Relaxed crystal structures

LuTe (Fm-3m), relaxed in r2SCAN:
{"group": "Fm-3m", "cell": {"a": 6.019}, "sites": [["Lu", "4a", 0, 0, 0], ["Te", "4b", 0.5, 0.5, 0.5]]}

YTe (Fm-3m), relaxed in r2SCAN:
{"group": "Fm-3m", "cell": {"a": 6.165}, "sites": [["Y", "4a", 0, 0, 0], ["Te", "4b", 0.5, 0.5, 0.5]]}

PaAs (Fm-3m), relaxed in r2SCAN:
{"group": "Fm-3m", "cell": {"a": 5.782}, "sites": [["Pa", "4a", 0, 0, 0], ["As", "4b", 0.5, 0.5, 0.5]]}

PaBi (R-3m), relaxed in r2SCAN:
{"group": "R-3m", "cell": {"a": 4.28, "c": 12.159}, "sites": [["Pa", "3a", 0, 0, 0], ["Bi", "3b", 0, 0, 0.5]]}

PaGe (Fm-3m), relaxed in r2SCAN:
{"group": "Fm-3m", "cell": {"a": 5.837}, "sites": [["Pa", "4a", 0, 0, 0], ["Ge", "4b", 0.5, 0.5, 0.5]]}

PaTe (R-3m), relaxed in r2SCAN:
{"group": "R-3m", "cell": {"a": 4.108, "c": 12.352}, "sites": [["Pa", "3a", 0, 0, 0], ["Te", "3b", 0, 0, 0.5]]}

YAs (Fm-3m), relaxed in r2SCAN:
{"group": "Fm-3m", "cell": {"a": 5.825}, "sites": [["Y", "4a", 0, 0, 0], ["As", "4b", 0.5, 0.5, 0.5]]}

AcTe (Fm-3m), relaxed in PBEsol:
{"group": "Fm-3m", "cell": {"a": 6.6}, "sites": [["Ac", "4a", 0, 0, 0], ["Te", "4b", 0.5, 0.5, 0.5]]}
